Relaxed structures from a DFT study of NEt3 adsorbed on bare α-MoO3(010)

They can include metastable forms and reference structures, such as a clean host or a free molecule. Learned potentials proposed many of the starting structures, and made any amorphous part.

A slab (C6H15Mo18NO54), relaxed in r2SCAN+rVV10 with the first 27 atoms held:
94
Lattice="11.0355 0 0 0 11.7096 0 0 0 27" pbc="T T F"
O 2.753 3.767 5
O 6.432 3.767 5
O 10.111 3.767 5
O 2.753 7.671 5
O 6.432 7.671 5
O 10.111 7.671 5
O 2.753 11.574 5
O 6.432 11.574 5
O 10.111 11.574 5
Mo 2.754 3.602 6.657
Mo 6.432 3.602 6.657
Mo 10.111 3.602 6.657
Mo 2.754 7.505 6.657
Mo 6.432 7.505 6.657
Mo 10.111 7.505 6.657
Mo 2.754 11.409 6.657
Mo 6.432 11.409 6.657
Mo 10.111 11.409 6.657
O 2.754 1.868 6.876
O 6.432 1.868 6.876
O 10.111 1.868 6.876
O 2.754 5.771 6.876
O 6.432 5.771 6.876
O 10.111 5.771 6.876
O 2.754 9.674 6.876
O 6.432 9.674 6.876
O 10.111 9.674 6.876
O 0.916 3.897 7.193
O 4.593 3.897 7.198
O 8.271 3.899 7.195
O 0.915 7.8 7.195
O 4.593 7.8 7.197
O 8.271 7.802 7.195
O 0.915 11.704 7.193
O 4.594 11.703 7.198
O 8.27 11.704 7.195
O 2.752 0.004 9.028
O 6.434 0.001 9.035
O 2.753 3.905 9.034
O 6.435 3.904 9.017
O 10.109 3.902 9.013
O 2.755 7.807 9.03
O 6.434 7.81 9.024
O 10.109 7.809 9.028
O 10.109 11.708 9.021
O 0.909 2.022 9.346
O 4.599 2.019 9.346
O 8.274 2.022 9.341
O 8.273 5.93 9.347
O 0.912 5.923 9.351
O 4.597 5.918 9.354
O 0.914 9.828 9.354
O 4.594 9.827 9.36
O 8.273 9.833 9.36
Mo 8.273 4.189 9.545
Mo 0.912 0.279 9.568
Mo 4.591 0.274 9.567
Mo 8.274 0.282 9.565
Mo 0.911 4.179 9.568
Mo 4.593 4.174 9.565
Mo 0.915 8.084 9.57
Mo 4.594 8.081 9.57
Mo 8.271 8.09 9.568
O 0.905 0.129 11.23
O 4.577 0.131 11.233
O 8.29 0.139 11.233
O 0.898 4.02 11.23
O 4.602 4.011 11.23
O 8.276 4.015 11.212
O 0.915 7.925 11.231
O 4.601 7.917 11.231
O 8.261 7.922 11.229
H 7.016 1.954 12.436
H 6.716 4.441 12.901
H 9.344 1.925 13.132
H 5.447 2.165 13.191
H 6.036 11.527 13.286
C 6.486 1.903 13.406
H 9.559 3.66 13.397
C 9.478 2.694 13.895
H 7.597 0.137 14.023
C 6.569 0.491 13.955
H 4.491 3.978 13.997
C 6.643 4.28 13.985
H 4.996 5.654 14.159
N 7.015 2.914 14.296
H 10.412 2.493 14.421
C 5.234 4.631 14.453
H 7.369 4.945 14.456
H 6.107 0.433 14.943
C 8.312 2.686 14.893
H 8.288 1.726 15.414
H 5.157 4.547 15.537
H 8.466 3.46 15.648

A slab (C6H15Mo18NO54), relaxed in r2SCAN+rVV10 with the first 27 atoms held:
94
Lattice="11.0355 0 0 0 11.7096 0 0 0 27" pbc="T T F"
O 2.753 3.767 5
O 6.432 3.767 5
O 10.111 3.767 5
O 2.753 7.671 5
O 6.432 7.671 5
O 10.111 7.671 5
O 2.753 11.574 5
O 6.432 11.574 5
O 10.111 11.574 5
Mo 2.754 3.602 6.657
Mo 6.432 3.602 6.657
Mo 10.111 3.602 6.657
Mo 2.754 7.505 6.657
Mo 6.432 7.505 6.657
Mo 10.111 7.505 6.657
Mo 2.754 11.409 6.657
Mo 6.432 11.409 6.657
Mo 10.111 11.409 6.657
O 2.754 1.868 6.876
O 6.432 1.868 6.876
O 10.111 1.868 6.876
O 2.754 5.771 6.876
O 6.432 5.771 6.876
O 10.111 5.771 6.876
O 2.754 9.674 6.876
O 6.432 9.674 6.876
O 10.111 9.674 6.876
O 0.914 3.896 7.195
O 4.593 3.899 7.198
O 8.271 3.898 7.196
O 0.914 7.799 7.194
O 4.594 7.798 7.198
O 8.272 7.801 7.197
O 0.915 11.704 7.195
O 4.593 11.705 7.193
O 8.272 11.705 7.193
O 2.755 0.002 9.026
O 6.434 0.005 9.022
O 10.109 0.003 9.028
O 2.754 3.908 9.026
O 6.43 3.903 9.025
O 10.106 3.907 9.033
O 2.758 7.808 9.017
O 6.435 7.804 9.025
O 10.108 7.807 9.029
O 4.596 2.019 9.35
O 0.914 5.921 9.347
O 4.603 9.829 9.335
O 8.267 9.834 9.347
O 0.913 2.019 9.358
O 8.27 2.026 9.351
O 4.602 5.919 9.374
O 8.268 5.927 9.353
O 0.915 9.821 9.354
Mo 0.915 0.271 9.571
Mo 4.594 0.275 9.564
Mo 8.272 0.284 9.566
Mo 0.914 4.174 9.572
Mo 4.59 4.172 9.567
Mo 8.268 4.184 9.565
Mo 0.916 8.074 9.568
Mo 4.591 8.088 9.552
Mo 8.273 8.093 9.558
O 0.919 0.113 11.232
O 4.594 0.111 11.226
O 8.266 0.122 11.228
O 0.924 4.032 11.235
O 4.58 4 11.233
O 8.258 4.026 11.231
O 0.93 7.915 11.23
O 4.563 7.943 11.22
O 8.268 7.933 11.226
H 6.66 6.397 12.149
H 3.814 5.951 12.678
H 6.13 4.957 13.01
C 6.47 5.982 13.154
H 8.526 5.429 13.409
H 6.513 8.458 13.56
H 4.771 8.693 13.608
C 4.064 6.197 13.721
N 5.405 6.725 13.78
C 7.771 6.002 13.946
H 3.38 6.989 14.034
H 8.151 7.016 14.07
C 5.597 8.13 14.056
H 4.527 4.146 14.273
H 2.837 4.597 14.469
C 3.862 4.954 14.581
H 7.625 5.558 14.932
H 4.048 5.176 15.633
C 5.666 8.43 15.553
H 5.777 9.504 15.713
H 6.51 7.916 16.013
H 4.752 8.104 16.053

A slab (C6H15Mo18NO54), relaxed in r2SCAN+rVV10 with the first 27 atoms held:
94
Lattice="11.0355 0 0 0 11.7096 0 0 0 27" pbc="T T F"
O 2.753 3.767 5
O 6.432 3.767 5
O 10.111 3.767 5
O 2.753 7.671 5
O 6.432 7.671 5
O 10.111 7.671 5
O 2.753 11.574 5
O 6.432 11.574 5
O 10.111 11.574 5
Mo 2.754 3.602 6.657
Mo 6.432 3.602 6.657
Mo 10.111 3.602 6.657
Mo 2.754 7.505 6.657
Mo 6.432 7.505 6.657
Mo 10.111 7.505 6.657
Mo 2.754 11.409 6.657
Mo 6.432 11.409 6.657
Mo 10.111 11.409 6.657
O 2.754 1.868 6.876
O 6.432 1.868 6.876
O 10.111 1.868 6.876
O 2.754 5.771 6.876
O 6.432 5.771 6.876
O 10.111 5.771 6.876
O 2.754 9.674 6.876
O 6.432 9.674 6.876
O 10.111 9.674 6.876
O 0.914 3.897 7.196
O 4.593 3.899 7.191
O 8.272 3.897 7.195
O 0.914 7.799 7.195
O 4.593 7.803 7.2
O 8.271 7.799 7.195
O 0.916 11.705 7.2
O 4.591 11.7 7.198
O 8.273 11.703 7.192
O 6.429 0.002 9.007
O 10.112 0.002 9.029
O 2.752 3.909 9.021
O 6.432 3.905 9.021
O 10.114 3.906 9.031
O 2.754 7.809 9.022
O 6.43 7.811 9.027
O 10.113 7.81 9.035
O 2.756 11.707 9.034
O 4.584 2.03 9.316
O 4.59 5.92 9.337
O 0.918 9.827 9.341
O 8.269 9.825 9.349
O 0.922 2.018 9.362
O 8.271 2.014 9.351
O 0.916 5.928 9.362
O 8.272 5.921 9.362
O 4.591 9.822 9.401
Mo 4.598 0.29 9.549
Mo 0.913 0.274 9.562
Mo 8.269 0.267 9.565
Mo 0.916 4.182 9.571
Mo 4.594 4.178 9.559
Mo 8.271 4.173 9.57
Mo 0.916 8.085 9.569
Mo 4.592 8.07 9.566
Mo 8.27 8.078 9.574
O 0.903 0.102 11.229
O 8.246 0.111 11.229
O 4.658 0.176 11.218
O 0.925 4.02 11.233
O 4.599 4.016 11.222
O 8.264 4.011 11.232
O 0.927 7.946 11.236
O 4.586 7.87 11.228
O 8.258 7.937 11.238
H 5.968 9.953 12.328
H 3.839 9.701 12.529
H 2.561 1.465 12.639
H 2.393 10.684 12.742
H 4.108 2.135 13.178
C 3.213 10.186 13.274
C 6.126 10.026 13.403
H 5.766 0.428 13.471
C 3.135 1.777 13.511
H 2.03 8.422 13.638
H 7.199 10.13 13.565
H 5.8 9.091 13.861
H 2.606 2.605 13.986
N 3.981 11.19 13.964
C 5.424 11.23 13.994
C 2.632 9.125 14.215
C 3.281 0.618 14.505
H 3.43 8.576 14.715
H 2.29 0.288 14.828
H 1.996 9.581 14.976
H 5.729 11.364 15.043
H 3.821 0.963 15.394

A slab (C6H15Mo18NO54), relaxed in r2SCAN+rVV10 with the first 27 atoms held:
94
Lattice="11.0355 0 0 0 11.7096 0 0 0 27" pbc="T T F"
O 2.753 3.767 5
O 6.432 3.767 5
O 10.111 3.767 5
O 2.753 7.671 5
O 6.432 7.671 5
O 10.111 7.671 5
O 2.753 11.574 5
O 6.432 11.574 5
O 10.111 11.574 5
Mo 2.754 3.602 6.657
Mo 6.432 3.602 6.657
Mo 10.111 3.602 6.657
Mo 2.754 7.505 6.657
Mo 6.432 7.505 6.657
Mo 10.111 7.505 6.657
Mo 2.754 11.409 6.657
Mo 6.432 11.409 6.657
Mo 10.111 11.409 6.657
O 2.754 1.868 6.876
O 6.432 1.868 6.876
O 10.111 1.868 6.876
O 2.754 5.771 6.876
O 6.432 5.771 6.876
O 10.111 5.771 6.876
O 2.754 9.674 6.876
O 6.432 9.674 6.876
O 10.111 9.674 6.876
O 0.915 3.897 7.196
O 4.593 3.898 7.194
O 8.272 3.897 7.195
O 0.915 7.8 7.196
O 4.593 7.8 7.197
O 8.272 7.799 7.195
O 0.914 11.705 7.198
O 4.591 11.704 7.197
O 8.272 11.703 7.193
O 6.428 0.001 9.012
O 10.111 0.002 9.031
O 2.755 3.907 9.024
O 6.43 3.906 9.025
O 10.113 3.904 9.031
O 2.755 7.807 9.028
O 6.431 7.809 9.027
O 10.113 7.809 9.032
O 2.752 11.707 9.022
O 4.591 2.024 9.341
O 0.918 9.827 9.347
O 8.269 9.825 9.347
O 0.921 2.02 9.356
O 8.269 2.015 9.351
O 0.916 5.925 9.359
O 4.592 5.926 9.357
O 8.272 5.922 9.359
O 4.589 9.822 9.353
Mo 4.593 0.281 9.545
Mo 0.912 0.276 9.561
Mo 8.268 0.27 9.567
Mo 0.915 4.181 9.571
Mo 4.593 4.182 9.567
Mo 8.271 4.175 9.57
Mo 0.916 8.084 9.568
Mo 4.595 8.08 9.567
Mo 8.272 8.08 9.572
O 0.909 0.111 11.228
O 4.602 0.12 11.212
O 8.248 0.113 11.23
O 0.923 4.019 11.233
O 4.593 4.014 11.229
O 8.266 4.014 11.231
O 0.918 7.937 11.233
O 4.596 7.926 11.234
O 8.264 7.936 11.235
H 2.765 1.468 12.679
H 3.736 9.679 12.712
H 2.36 10.774 12.789
H 5.645 11.364 13.18
H 4.308 2.001 13.36
C 3.065 10.197 13.398
C 3.274 1.754 13.6
H 1.693 8.544 13.586
H 5.499 8.926 13.781
H 2.788 2.648 13.995
C 2.292 9.18 14.239
N 3.84 11.111 14.209
C 5.28 11.056 14.173
H 6.928 9.706 14.442
C 5.84 9.676 14.496
C 3.202 0.623 14.633
H 2.978 8.553 14.81
H 5.654 0.084 14.888
H 2.155 0.396 14.853
H 1.622 9.684 14.937
H 5.546 9.361 15.498
H 3.672 0.951 15.566

A slab (C6H15Mo18NO54), relaxed in r2SCAN+rVV10 with the first 27 atoms held:
94
Lattice="11.0355 0 0 0 11.7096 0 0 0 27" pbc="T T F"
O 2.753 3.767 5
O 6.432 3.767 5
O 10.111 3.767 5
O 2.753 7.671 5
O 6.432 7.671 5
O 10.111 7.671 5
O 2.753 11.574 5
O 6.432 11.574 5
O 10.111 11.574 5
Mo 2.754 3.602 6.657
Mo 6.432 3.602 6.657
Mo 10.111 3.602 6.657
Mo 2.754 7.505 6.657
Mo 6.432 7.505 6.657
Mo 10.111 7.505 6.657
Mo 2.754 11.409 6.657
Mo 6.432 11.409 6.657
Mo 10.111 11.409 6.657
O 2.754 1.868 6.876
O 6.432 1.868 6.876
O 10.111 1.868 6.876
O 2.754 5.771 6.876
O 6.432 5.771 6.876
O 10.111 5.771 6.876
O 2.754 9.674 6.876
O 6.432 9.674 6.876
O 10.111 9.674 6.876
O 0.915 3.895 7.194
O 4.593 3.896 7.199
O 8.271 3.896 7.198
O 0.915 7.799 7.195
O 4.593 7.798 7.197
O 8.271 7.8 7.195
O 0.915 11.702 7.194
O 4.593 11.702 7.199
O 8.271 11.703 7.197
O 2.753 0.01 9.035
O 6.435 0.005 9.025
O 10.109 0.004 9.019
O 2.754 3.907 9.034
O 6.435 3.909 9.012
O 10.108 3.907 9.013
O 2.755 7.811 9.03
O 6.434 7.812 9.02
O 10.109 7.812 9.025
O 8.274 5.921 9.344
O 0.909 2.017 9.352
O 4.6 2.013 9.351
O 8.271 2.014 9.356
O 0.912 5.914 9.358
O 4.596 5.909 9.361
O 0.913 9.825 9.365
O 4.594 9.823 9.371
O 8.274 9.825 9.362
Mo 8.272 4.175 9.542
Mo 0.913 0.265 9.574
Mo 4.593 0.26 9.571
Mo 8.274 0.264 9.561
Mo 0.912 4.164 9.57
Mo 4.593 4.159 9.564
Mo 0.915 8.072 9.572
Mo 4.594 8.069 9.572
Mo 8.271 8.076 9.566
O 0.897 0.129 11.24
O 4.603 0.13 11.241
O 8.277 0.115 11.233
O 0.895 4.013 11.236
O 4.614 4.002 11.236
O 8.26 4.015 11.213
O 0.912 7.915 11.235
O 4.606 7.906 11.236
O 8.261 7.909 11.23
H 6.978 1.94 12.237
H 6.356 4.51 12.877
H 9.441 1.629 12.96
H 9.905 3.335 13.021
H 5.543 2.372 13.142
C 6.568 2.012 13.258
H 5.956 11.686 13.344
C 9.694 2.455 13.625
C 6.895 4.41 13.82
H 7.789 5.036 13.764
H 7.6 0.213 13.914
C 6.599 0.645 13.915
N 7.306 3.033 13.965
H 10.594 2.186 14.18
C 8.556 2.729 14.617
H 5.705 5.892 14.828
H 6.228 0.693 14.94
H 5.095 4.243 15.017
C 5.998 4.853 14.978
H 8.413 1.856 15.259
H 8.807 3.578 15.255
H 6.519 4.771 15.933

A slab (C6H15Mo18NO54), relaxed in r2SCAN+rVV10 with the first 27 atoms held:
94
Lattice="11.0355 0 0 0 11.7096 0 0 0 27" pbc="T T F"
O 2.753 3.767 5
O 6.432 3.767 5
O 10.111 3.767 5
O 2.753 7.671 5
O 6.432 7.671 5
O 10.111 7.671 5
O 2.753 11.574 5
O 6.432 11.574 5
O 10.111 11.574 5
Mo 2.754 3.602 6.657
Mo 6.432 3.602 6.657
Mo 10.111 3.602 6.657
Mo 2.754 7.505 6.657
Mo 6.432 7.505 6.657
Mo 10.111 7.505 6.657
Mo 2.754 11.409 6.657
Mo 6.432 11.409 6.657
Mo 10.111 11.409 6.657
O 2.754 1.868 6.876
O 6.432 1.868 6.876
O 10.111 1.868 6.876
O 2.754 5.771 6.876
O 6.432 5.771 6.876
O 10.111 5.771 6.876
O 2.754 9.674 6.876
O 6.432 9.674 6.876
O 10.111 9.674 6.876
O 0.914 3.894 7.195
O 4.593 3.898 7.199
O 8.271 3.898 7.197
O 0.914 7.797 7.195
O 4.594 7.798 7.2
O 8.271 7.799 7.199
O 0.915 11.701 7.196
O 4.593 11.704 7.194
O 8.272 11.704 7.192
O 2.758 0.007 9.026
O 6.434 0.008 9.017
O 10.106 0.006 9.027
O 2.757 3.912 9.023
O 6.431 3.907 9.022
O 10.104 3.914 9.032
O 2.761 7.812 9.012
O 6.434 7.808 9.018
O 10.104 7.812 9.031
O 4.605 9.825 9.344
O 8.265 9.829 9.347
O 0.913 2.012 9.367
O 4.599 2.019 9.357
O 8.269 2.024 9.354
O 0.915 5.914 9.352
O 4.604 5.914 9.37
O 8.262 5.924 9.366
O 0.914 9.811 9.363
Mo 4.591 8.079 9.544
Mo 0.915 0.255 9.575
Mo 4.593 0.269 9.565
Mo 8.271 0.277 9.565
Mo 0.915 4.157 9.575
Mo 4.589 4.162 9.564
Mo 8.269 4.174 9.565
Mo 0.917 8.055 9.572
Mo 8.273 8.085 9.557
O 0.919 0.103 11.238
O 4.596 0.106 11.23
O 8.263 0.116 11.229
O 0.93 4.027 11.242
O 4.577 4.003 11.237
O 8.257 4.015 11.234
O 0.939 7.902 11.237
O 4.566 7.925 11.217
O 8.261 7.935 11.231
H 6.811 6.344 12.105
H 3.854 5.881 12.668
H 6.128 4.916 12.881
C 6.529 5.909 13.075
H 8.51 5.212 13.461
H 6.682 8.391 13.514
H 4.948 8.712 13.516
N 5.475 6.722 13.63
C 4.127 6.209 13.678
H 3.464 7.032 13.948
C 7.77 5.838 13.957
C 5.734 8.101 13.97
H 8.213 6.822 14.11
H 4.609 4.201 14.355
H 2.937 4.687 14.607
C 3.969 5.036 14.642
H 7.531 5.4 14.928
C 5.76 8.33 15.482
H 4.209 5.33 15.664
H 5.931 9.389 15.682
H 4.809 8.048 15.935
H 6.555 7.752 15.952
